Relaxed structures: Mo0.5W0.5Te2 on HfSe2

In the stack, the two sheets are strained by up to about 3% to share a cell.

The stack (Hf13Mo8Se26Te32W8), relaxed in r2SCAN+rVV10:
87
Lattice="13.8548 0 0 -6.9274 11.9985 0 0 0 24.3701" pbc="T T F"
Se 7.996 0.309 7.038
Se 4.263 1.232 7.038
Se 0.532 2.154 7.038
Se 10.658 3.077 7.038
Se 6.928 4 7.038
Se 3.197 4.921 7.038
Se -0.533 5.844 7.038
Se 9.591 6.769 7.038
Se 5.862 7.691 7.038
Se 2.132 8.614 7.038
Se -1.599 9.538 7.038
Se -5.329 10.462 7.038
Se 4.798 11.383 7.038
Hf 0 0 8.559
Hf 10.125 0.924 8.557
Hf 6.394 1.847 8.557
Hf 2.664 2.769 8.558
Hf -1.065 3.691 8.558
Hf 9.059 4.615 8.557
Hf 5.33 5.538 8.557
Hf 1.6 6.46 8.556
Hf -2.131 7.382 8.556
Hf 7.993 8.306 8.557
Hf 4.265 9.231 8.557
Hf 0.533 10.153 8.554
Hf -3.198 11.076 8.556
Se 2.132 0.619 10.08
Se 12.258 1.537 10.082
Se 8.531 2.463 10.079
Se 4.799 3.384 10.081
Se 1.062 4.305 10.078
Se -2.668 5.232 10.077
Se 7.459 6.154 10.082
Se 3.729 7.07 10.075
Se -0.003 7.998 10.067
Se -3.733 8.927 10.073
Se 6.396 9.844 10.081
Se 2.669 10.764 10.07
Se -1.062 11.695 10.068
Te 0.311 2.167 13.738
Te 3.772 2.164 13.741
Te 7.231 2.165 13.744
Te 10.698 2.168 13.74
Te -1.416 5.173 13.742
Te 2.047 5.177 13.742
Te 5.506 5.174 13.736
Te 8.971 5.171 13.737
Te -3.15 8.16 13.749
Te 3.774 8.172 13.747
Te 7.238 8.164 13.74
Te -4.885 11.166 13.74
Te 5.503 11.174 13.738
Te 0.312 8.167 13.757
Te -1.424 11.167 13.752
Te 2.036 11.175 13.75
Mo 0.31 0.167 15.57
Mo 3.772 0.166 15.574
Mo 7.235 0.168 15.577
Mo 10.701 0.168 15.573
W -1.423 3.172 15.57
W 2.04 3.173 15.57
W 5.502 3.174 15.571
W 8.966 3.173 15.571
Mo -3.153 6.163 15.573
Mo 0.312 6.165 15.576
Mo 3.776 6.168 15.573
Mo 7.238 6.165 15.57
W -4.887 9.17 15.572
W -1.424 9.17 15.578
W 2.042 9.174 15.577
W 5.506 9.174 15.571
Te 0.31 2.166 17.398
Te 3.773 2.167 17.399
Te 7.236 2.168 17.4
Te 10.701 2.167 17.399
Te -1.421 5.171 17.403
Te 2.043 5.172 17.403
Te 5.506 5.172 17.402
Te 8.969 5.172 17.402
Te -3.155 8.165 17.401
Te 0.31 8.165 17.403
Te 3.775 8.166 17.401
Te 7.237 8.165 17.399
Te -4.886 11.171 17.402
Te -1.422 11.172 17.405
Te 2.043 11.173 17.404
Te 5.506 11.172 17.402
